Relaxed structures from a DFT study of these cases:
- an In vacancy with added H near the interface of amorphous Al2O3 on bixbyite In2O3(001)
- an In vacancy near the interface of amorphous Al2O3 on bixbyite In2O3(001)

They can include metastable forms and reference structures, such as a clean host or a free molecule. Learned potentials proposed many of the starting structures, and made any amorphous part.

A periodic cell (Al44HIn47O138, charge -2), relaxed in HSE06:
230
Lattice="10.1571 0 0 0 10.1571 0 0 0 26.5713" pbc="T T T"
O 6.485 3.947 0.191
O 1.926 4.454 0.165
O 3.862 9.416 0.344
In 2.653 7.712 0.936
In 0.101 4.903 1.051
In 0.21 9.786 1.096
In 7.869 2.641 1.157
In 2.715 2.785 1.206
In 5.336 5.389 1.236
In 7.615 7.707 1.162
In 5.266 0.516 1.266
O 9.309 1.198 2.099
O 1.194 6.391 2.122
O 6.316 9.051 2.131
O 4.191 4.001 2.223
O 4.005 6.751 2.303
O 1.722 9.117 2.411
O 3.653 1.312 2.535
O 8.758 4.108 2.475
O 6.787 6.294 2.515
O 9.081 8.618 2.477
O 6.49 1.679 2.631
O 1.371 3.61 2.642
In 7.832 0.092 3.348
In 2.659 5.21 3.321
In 9.995 2.653 3.692
In 0.503 7.724 3.666
In 5.533 7.724 3.677
In 4.918 2.653 3.769
In 2.678 0.127 3.997
In 7.809 5.196 4.064
O 4.023 8.695 4.743
O 8.767 1.258 4.849
O 1.375 1.684 4.816
O 6.464 3.651 4.804
O 9.123 6.782 4.809
O 3.675 4.112 4.886
O 1.752 6.348 4.862
O 6.803 9.153 4.85
O 9.225 4.021 5.245
O 6.346 6.413 5.226
O 1.279 9.093 5.203
O 4.114 1.301 5.26
In 0.196 0.493 6.24
In 2.708 2.683 6.248
In 5.246 4.871 6.243
In 0.184 5.567 6.242
In 2.709 7.758 6.232
In 7.775 7.754 6.236
In 5.252 9.954 6.225
In 7.812 2.685 6.252
O 9.21 9.102 7.148
O 6.371 1.35 7.163
O 1.305 4.046 7.155
O 4.132 6.422 7.193
O 6.825 4.126 7.527
O 3.676 9.195 7.541
O 1.754 1.269 7.58
O 9.174 1.694 7.599
O 4.09 3.63 7.623
O 8.775 6.362 7.581
O 1.376 6.804 7.631
O 6.438 8.746 7.617
In 7.794 0.182 8.407
In 2.739 5.21 8.458
In 10.014 7.812 8.734
In 5.61 2.704 8.803
In 0.534 2.753 8.827
In 4.903 7.79 8.776
In 2.718 0.189 9.134
In 7.829 5.192 9.107
O 9.01 3.576 9.69
O 6.507 6.827 9.815
O 6.829 1.285 9.923
O 4.054 1.737 9.945
O 1.904 3.989 9.866
O 1.369 8.759 9.87
O 8.763 9.194 9.904
O 3.708 6.396 9.959
O 6.367 4.081 10.299
O 9.264 6.481 10.342
O 4.116 9.15 10.318
O 1.288 1.345 10.36
H 9.908 6.043 10.924
In 5.229 0.564 11.319
In 7.901 2.78 11.284
In 5.301 5.628 11.296
In 2.692 7.806 11.318
In 7.737 7.83 11.286
In 0.154 10.006 11.298
In 2.661 2.749 11.371
O 4.198 4.079 12.217
O 6.32 9.169 12.214
O 9.242 1.358 12.366
O 1.318 6.511 12.366
O 6.481 1.826 12.591
O 6.848 6.398 12.591
O 9.117 8.777 12.622
O 1.706 9.264 12.647
O 4.083 6.902 12.69
O 3.705 1.325 12.846
O 8.7 4.016 12.767
O 1.679 3.496 13.08
In 7.724 0.183 13.406
In 2.727 5.298 13.387
In 4.991 2.8 13.778
In 0.429 7.748 13.759
In 10.058 2.825 13.865
In 5.541 7.8 13.899
In 7.951 5.317 14.148
In 2.561 0.139 14.244
O 6.997 9.009 14.841
O 4.145 4.549 14.905
O 8.974 6.993 14.881
O 6.729 3.625 15.042
O 4.168 9.138 14.987
O 1.057 1.409 15.12
O 8.675 1.125 15.214
O 5.814 1.345 15.187
O 2.121 6.269 15.284
O 6.268 6.289 15.268
O 9.374 4.137 15.434
O 1.124 8.895 15.438
Al 7.292 2.078 15.766
Al 7.949 8.04 15.891
Al 4.774 0.258 16.041
Al 5.822 4.778 16.045
Al 10.119 0.179 16.079
O 3.354 1.255 16.323
Al 3.1 5.014 16.318
O 1.683 3.913 16.468
Al 1.691 7.38 16.633
Al 1.884 2.109 16.742
Al 0.113 4.798 16.759
O 9.11 9.032 16.885
O 4.614 4.109 17.199
O 7.374 4.915 17.336
O 0.189 6.521 17.265
O 6.995 7.694 17.355
O 0.595 1.086 17.545
O 5.618 10.048 17.521
O 7.345 2.116 17.553
O 3.054 6.288 17.611
O 1.413 8.566 18.007
Al 7.371 6.329 18.338
Al 9.81 8.103 18.301
Al 7.971 3.583 18.352
O 9.768 3.993 18.377
Al 5.838 8.505 18.445
O 2.389 2.786 18.553
Al 4.108 3.219 18.599
Al 6.537 0.909 18.699
O 4.182 8.252 18.966
O 5.881 6.48 19.233
Al 0.711 0.684 19.267
Al 3.836 6.425 19.291
Al 2.557 8.737 19.302
O 4.995 1.838 19.41
O 8.705 6.951 19.392
Al 1.053 3.568 19.465
O 6.803 9.454 19.561
O 9.701 9.494 19.614
O 6.899 3.911 19.709
O 4.175 4.566 19.731
O 2.402 0.256 19.799
O 7.694 1.445 20.074
O 2.209 7.243 20.14
O 0.241 2.148 20.195
O 1.778 4.698 20.622
Al 5.879 5.259 20.598
Al 8.199 9.847 20.648
Al 3.911 0.995 20.776
Al 6.459 2.56 20.912
O 4.367 6.333 21.214
Al 8.475 6.804 21.198
O 3.068 2.41 21.537
Al 3.591 4.203 21.48
Al 1.558 6.285 21.454
Al 9.245 2.254 21.592
O 5.521 1.205 21.748
O 7.238 5.701 21.681
O 5.413 3.919 21.792
O 7.824 8.383 21.779
O 3.72 9.476 21.789
O 9.984 6.168 21.926
O 9.13 0.52 22.038
O 7.74 2.965 22.102
Al 3.981 7.712 22.22
O 0.16 3.372 22.544
O 2.344 7.29 22.765
O 1.456 0.915 22.943
Al 1.84 2.789 22.884
O 2.735 4.46 23.038
Al 6.888 4.222 23.08
Al 2.914 10.139 23.2
Al 9.932 4.97 23.338
Al 6.902 8.303 23.342
Al 10.131 0.042 23.405
Al 5.699 1.18 23.489
O 5.194 7.744 23.523
O 0.101 8.535 23.943
O 6.871 10.017 23.996
O 4.081 0.895 24.136
O 8.405 4.708 24.112
O 6.139 2.719 24.181
O 6.101 5.39 24.156
O 7.933 7.404 24.424
O 0.867 5.82 24.481
Al 1.742 7.626 24.497
O 2.497 9.283 24.627
O 1.649 2.983 24.656
O 9.464 1 24.796
Al 4.825 6.326 24.923
Al 2.378 4.736 25.003
Al 7.486 5.826 25.22
Al 7.9 0.316 25.397
O 3.134 6.774 25.38
Al 9.442 7.769 25.398
O 4.171 4.57 25.484
Al 0.442 2.171 25.619
Al 5.292 3.21 25.641
Al 3.204 0.411 25.755
O 6.044 6.7 26.288
O 0.877 8.027 26.306
O 8.605 9.122 26.329
O 4.209 1.942 26.442
O 6.918 1.139 26.531
O 8.791 6.324 26.509
O 1.567 1.081 26.56
O 9.556 3.166 26.565

A periodic cell (Al44HIn47O138, charge +2, net moment 2 μB), relaxed in HSE06:
230
Lattice="10.1571 0 0 0 10.1571 0 0 0 26.5713" pbc="T T T"
O 9.592 3.164 0.015
O 6.523 3.947 0.198
O 1.965 4.514 0.197
O 3.873 9.412 0.35
In 2.666 7.72 0.925
In 0.108 4.926 1.022
In 7.889 2.643 1.149
In 7.618 7.703 1.14
In 0.223 9.787 1.085
In 2.726 2.796 1.179
In 5.33 5.379 1.199
In 5.284 0.517 1.25
O 9.321 1.193 2.119
O 1.183 6.394 2.146
O 6.328 9.052 2.131
O 4.197 4.01 2.236
O 4.004 6.753 2.297
O 1.719 9.118 2.426
O 3.661 1.316 2.532
O 8.777 4.109 2.493
O 6.782 6.293 2.515
O 9.076 8.608 2.493
O 6.502 1.678 2.64
O 1.396 3.597 2.649
In 7.833 0.085 3.317
In 2.651 5.217 3.281
In 5.527 7.72 3.629
In 4.913 2.648 3.73
In 9.995 2.662 3.652
In 0.495 7.728 3.65
In 2.666 0.143 3.958
In 7.809 5.198 4.037
O 4.032 8.709 4.729
O 1.354 1.702 4.83
O 6.444 3.656 4.797
O 8.755 1.256 4.862
O 3.651 4.127 4.904
O 1.751 6.337 4.884
O 9.131 6.779 4.873
O 6.805 9.163 4.861
O 6.355 6.419 5.236
O 1.272 9.107 5.214
O 4.093 1.325 5.271
O 9.214 4.019 5.283
In 0.167 0.51 6.187
In 2.682 2.702 6.202
In 7.771 2.659 6.182
In 5.221 4.879 6.173
In 0.188 5.564 6.222
In 2.715 7.784 6.169
In 7.766 7.759 6.199
In 5.241 9.954 6.16
O 9.196 9.131 7.145
O 6.335 1.333 7.176
O 4.156 6.447 7.183
O 1.282 4.064 7.254
O 6.769 4.089 7.5
O 3.682 9.209 7.532
O 1.699 1.317 7.592
O 9.101 1.704 7.644
O 1.399 6.833 7.629
O 6.451 8.724 7.621
O 4.017 3.664 7.66
O 8.815 6.392 7.737
In 7.762 0.137 8.373
In 2.75 5.279 8.365
In 5.545 2.672 8.726
In 4.928 7.795 8.719
In 10.066 7.898 8.652
In 0.442 2.725 8.759
In 7.715 5.149 9.012
In 2.723 0.233 9.059
O 9.081 3.755 9.811
O 1.383 8.844 9.842
O 6.798 1.237 9.91
O 3.71 6.408 9.948
O 6.557 6.793 9.88
O 8.758 9.101 9.928
O 3.995 1.785 9.97
O 1.812 4.142 9.972
O 6.319 4.035 10.266
O 4.162 9.194 10.263
O 1.239 1.423 10.374
H 1.15 4.618 10.49
O 9.851 6.626 10.921
In 7.833 2.676 11.138
In 2.774 7.918 11.217
In 5.186 0.599 11.323
In 5.26 5.582 11.292
In 0.136 10.022 11.307
In 2.635 2.708 11.439
In 7.634 7.909 11.357
O 0.656 6.655 11.8
O 4.149 4.065 12.258
O 6.216 9.198 12.268
O 9.21 1.453 12.366
O 6.447 1.873 12.584
O 6.741 6.434 12.641
O 1.681 9.119 12.617
O 8.465 4.059 12.732
O 3.891 6.862 12.69
O 9.047 8.865 12.652
O 1.426 3.802 12.835
O 3.593 1.344 12.872
In 7.649 0.223 13.45
In 2.738 5.27 13.531
In 4.947 2.786 13.839
In 10.056 2.846 13.891
In 0.335 7.847 13.886
In 5.428 7.797 13.967
In 2.48 0.136 14.292
In 7.809 5.437 14.263
O 3.916 4.357 14.946
O 1.785 6.598 14.928
O 8.837 7.091 14.901
O 6.904 9.034 14.872
O 4.099 9.113 14.985
O 1.034 1.596 15.114
O 6.711 3.626 15.076
O 8.634 1.189 15.193
O 5.772 1.323 15.165
O 9.348 4.255 15.297
O 6.04 6.184 15.291
O 0.945 9.216 15.306
Al 7.223 2.056 15.798
Al 7.936 8.192 15.956
Al 4.742 0.22 16.051
Al 10.054 0.3 16.094
O 3.307 1.227 16.261
Al 5.994 4.745 16.273
O 1.612 3.94 16.413
Al 3.209 4.684 16.516
Al 1.867 2.121 16.75
Al 1.713 7.18 16.661
Al 0.025 4.766 16.753
O 9.091 9.124 16.927
O 4.714 3.969 17.245
O 0.152 6.477 17.214
O 7.012 7.639 17.332
O 7.468 4.888 17.373
O 3.044 6.168 17.454
O 5.631 10.008 17.497
O 0.59 1.127 17.559
O 7.313 2.104 17.551
O 1.449 8.495 17.878
Al 9.835 8.145 18.298
Al 7.998 3.495 18.441
O 9.773 3.948 18.359
Al 7.453 6.33 18.38
Al 5.854 8.451 18.441
O 2.424 2.863 18.481
Al 6.527 0.863 18.712
Al 4.163 3.16 18.708
O 4.168 8.182 18.84
O 5.92 6.463 19.201
Al 2.563 8.729 19.214
Al 0.724 0.709 19.297
Al 3.844 6.417 19.331
O 4.989 1.756 19.411
O 8.772 6.977 19.391
Al 1.083 3.587 19.483
O 6.824 9.415 19.545
O 9.748 9.499 19.6
O 2.418 0.24 19.737
O 6.872 3.895 19.705
O 4.188 4.578 19.731
O 7.697 1.443 20.022
O 2.214 7.216 20.043
O 0.273 2.175 20.207
O 1.812 4.712 20.62
Al 5.913 5.279 20.621
Al 8.224 9.856 20.651
Al 3.949 0.964 20.812
Al 6.512 2.553 20.946
O 4.41 6.385 21.178
Al 8.52 6.83 21.219
Al 1.577 6.313 21.422
O 3.095 2.406 21.511
Al 3.63 4.184 21.513
Al 9.336 2.278 21.666
O 7.285 5.713 21.656
O 5.567 1.206 21.759
O 5.448 3.927 21.792
O 7.86 8.404 21.778
O 3.739 9.489 21.775
O 10.021 6.179 21.92
O 9.174 0.534 22.021
O 7.804 2.979 22.09
Al 4.024 7.729 22.234
O 0.234 3.398 22.574
O 2.371 7.304 22.717
Al 1.905 2.796 22.937
O 1.484 0.932 22.954
Al 6.93 4.207 23.107
O 2.813 4.444 23.067
Al 2.934 10.141 23.205
Al 0.002 0.043 23.41
Al 9.972 4.992 23.35
Al 6.941 8.314 23.351
Al 5.726 1.175 23.507
O 5.233 7.753 23.523
O 0.135 8.537 23.939
O 6.903 10.022 24.001
O 4.097 0.908 24.13
O 8.443 4.707 24.113
O 6.135 5.394 24.149
O 6.176 2.723 24.178
O 7.974 7.404 24.42
O 0.903 5.843 24.479
Al 1.768 7.621 24.47
O 2.534 9.27 24.62
O 1.696 3.005 24.701
O 9.488 1.009 24.79
Al 4.867 6.338 24.918
Al 2.431 4.778 25.035
Al 7.521 5.83 25.217
O 3.16 6.752 25.335
Al 7.929 0.32 25.401
Al 9.478 7.771 25.398
O 4.227 4.585 25.546
Al 0.465 2.174 25.62
Al 5.331 3.204 25.651
Al 3.22 0.407 25.756
O 6.081 6.712 26.288
O 0.907 8.032 26.315
O 8.637 9.125 26.335
O 4.234 1.94 26.445
O 6.94 1.139 26.535
O 8.822 6.325 26.512
O 1.585 1.077 26.564

A periodic cell (Al44HIn47O138, charge +3, net moment 3 μB), relaxed in HSE06:
230
Lattice="10.1571 0 0 0 10.1571 0 0 0 26.5713" pbc="T T T"
O 9.669 3.186 0.013
O 6.681 4.075 0.113
O 2.114 4.525 0.15
O 3.891 9.339 0.349
In 0.201 4.931 0.995
In 2.631 7.728 1.003
In 0.222 9.789 1.078
In 7.963 2.691 1.177
In 2.766 2.772 1.17
In 5.339 5.394 1.187
In 7.647 7.706 1.176
In 5.267 0.482 1.3
O 9.33 1.208 2.095
O 1.212 6.396 2.142
O 6.35 9.061 2.139
O 4.259 3.983 2.201
O 4.013 6.739 2.313
O 1.715 9.131 2.434
O 3.675 1.302 2.55
O 8.833 4.135 2.497
O 6.788 6.289 2.512
O 9.099 8.622 2.497
O 6.53 1.69 2.598
O 1.428 3.608 2.601
In 7.856 0.1 3.334
In 2.689 5.209 3.295
In 4.944 2.645 3.74
In 10.033 2.684 3.664
In 0.506 7.73 3.674
In 5.548 7.716 3.654
In 2.68 0.144 3.988
In 7.833 5.202 4.044
O 4.046 8.709 4.728
O 1.378 1.715 4.826
O 6.473 3.655 4.79
O 8.785 1.271 4.851
O 3.68 4.12 4.887
O 1.767 6.338 4.875
O 9.146 6.783 4.872
O 6.823 9.165 4.858
O 6.378 6.418 5.235
O 1.289 9.111 5.218
O 4.117 1.327 5.273
O 9.242 4.024 5.28
In 0.186 0.516 6.199
In 2.707 2.704 6.216
In 7.795 2.665 6.193
In 5.245 4.88 6.182
In 0.204 5.568 6.237
In 2.734 7.782 6.18
In 7.786 7.761 6.214
In 5.26 9.956 6.175
O 9.215 9.133 7.146
O 6.358 1.337 7.172
O 4.173 6.446 7.177
O 1.306 4.065 7.253
O 6.791 4.093 7.497
O 3.696 9.21 7.531
O 1.719 1.316 7.587
O 9.122 1.705 7.639
O 1.414 6.834 7.628
O 6.465 8.727 7.619
O 4.041 3.667 7.652
O 8.832 6.393 7.733
In 7.779 0.14 8.381
In 2.769 5.279 8.373
In 5.562 2.671 8.733
In 4.944 7.795 8.728
In 10.081 7.898 8.663
In 0.459 2.728 8.766
In 7.73 5.152 9.018
In 2.736 0.232 9.065
O 9.092 3.753 9.807
O 6.812 1.24 9.908
O 3.724 6.409 9.945
O 6.571 6.795 9.873
O 1.397 8.845 9.851
O 8.77 9.102 9.929
O 4.007 1.785 9.965
O 1.825 4.138 9.973
O 6.332 4.036 10.264
O 4.171 9.194 10.264
O 1.249 1.418 10.368
H 1.163 4.616 10.491
O 9.857 6.634 10.899
In 7.847 2.678 11.143
In 2.784 7.921 11.223
In 5.197 0.6 11.325
In 5.271 5.58 11.294
In 0.141 10.026 11.312
In 2.643 2.695 11.444
In 7.643 7.907 11.36
O 0.661 6.652 11.78
O 4.153 4.06 12.251
O 6.225 9.196 12.266
O 9.217 1.448 12.367
O 6.456 1.873 12.582
O 6.752 6.428 12.633
O 1.678 9.12 12.637
O 8.48 4.053 12.739
O 3.898 6.863 12.683
O 9.057 8.865 12.656
O 1.435 3.77 12.848
O 3.606 1.333 12.873
In 7.651 0.224 13.455
In 2.74 5.261 13.511
In 4.953 2.785 13.838
In 10.06 2.825 13.91
In 0.333 7.83 13.874
In 5.435 7.797 13.961
In 2.497 0.112 14.297
In 7.818 5.431 14.265
O 3.943 4.395 14.941
O 1.762 6.559 14.898
O 8.831 7.097 14.897
O 6.899 9.041 14.873
O 4.107 9.107 14.998
O 1.037 1.521 15.106
O 6.708 3.627 15.067
O 8.647 1.181 15.199
O 5.781 1.325 15.167
O 9.351 4.248 15.306
O 6.055 6.202 15.281
O 1.018 9.098 15.403
Al 7.236 2.06 15.798
Al 7.919 8.186 15.956
Al 4.749 0.226 16.052
Al 10.077 0.26 16.109
Al 5.954 4.75 16.238
O 3.314 1.235 16.265
O 1.616 3.935 16.402
Al 3.182 4.752 16.487
Al 1.665 7.309 16.588
Al 0.041 4.798 16.744
Al 1.871 2.12 16.753
O 9.078 9.118 16.927
O 4.674 4.011 17.239
O 0.143 6.517 17.198
O 6.988 7.657 17.339
O 7.429 4.899 17.355
O 3.009 6.238 17.421
O 5.618 10.022 17.51
O 0.584 1.13 17.557
O 7.305 2.119 17.555
O 1.412 8.53 17.922
Al 9.813 8.135 18.308
Al 7.98 3.527 18.424
O 9.761 3.976 18.351
Al 7.412 6.332 18.367
O 2.397 2.857 18.491
Al 5.832 8.467 18.454
Al 6.517 0.879 18.713
Al 4.133 3.179 18.685
O 4.147 8.205 18.871
O 5.89 6.481 19.207
Al 2.536 8.739 19.236
Al 0.702 0.712 19.293
Al 3.807 6.43 19.299
O 4.978 1.793 19.412
O 8.733 6.958 19.397
Al 1.053 3.587 19.474
O 6.803 9.431 19.56
O 9.72 9.505 19.608
O 6.866 3.934 19.707
O 4.15 4.592 19.72
O 2.398 0.255 19.753
O 7.683 1.46 20.03
O 2.186 7.213 20.051
O 0.243 2.181 20.21
O 1.777 4.7 20.638
Al 5.869 5.294 20.616
Al 8.211 9.867 20.645
Al 3.91 0.976 20.794
Al 6.477 2.568 20.923
O 4.374 6.379 21.181
Al 8.469 6.811 21.214
Al 1.518 6.307 21.413
O 3.06 2.407 21.519
Al 3.583 4.196 21.495
O 5.535 1.204 21.736
Al 9.282 2.29 21.65
O 7.193 5.753 21.724
O 5.403 3.932 21.786
O 7.873 8.407 21.778
O 3.707 9.489 21.771
O 9.962 6.152 21.926
O 9.137 0.549 22.035
O 7.763 3.02 22.071
Al 3.969 7.737 22.191
O 0.184 3.381 22.608
O 2.32 7.302 22.703
Al 1.871 2.783 22.925
O 1.465 0.911 22.984
Al 6.835 4.212 23.1
O 2.795 4.439 23.069
Al 2.914 10.12 23.213
Al 6.985 8.328 23.335
Al 10.124 0.042 23.41
Al 9.885 4.976 23.363
Al 5.708 1.148 23.469
O 5.24 7.817 23.474
O 0.08 8.534 23.958
O 6.905 10.021 24.004
O 4.102 0.858 24.148
O 6.196 2.684 24.137
O 8.329 4.713 24.119
O 5.929 5.318 24.272
O 0.854 5.812 24.479
O 7.885 7.342 24.46
Al 1.731 7.575 24.462
O 2.553 9.199 24.617
O 1.717 2.988 24.694
O 9.482 1.021 24.804
Al 2.456 4.765 24.933
Al 4.931 6.655 24.853
O 3.2 6.612 25.205
Al 7.441 5.721 25.34
Al 7.907 0.378 25.397
Al 9.417 7.756 25.399
Al 0.498 2.154 25.608
O 4.296 4.311 25.575
Al 5.568 2.958 25.749
Al 3.236 0.344 25.758
O 6.031 6.78 26.309
O 0.902 7.988 26.304
O 8.594 9.162 26.338
O 6.876 1.339 26.428
O 4.278 1.853 26.492
O 8.803 6.32 26.539
O 1.612 1.046 26.552
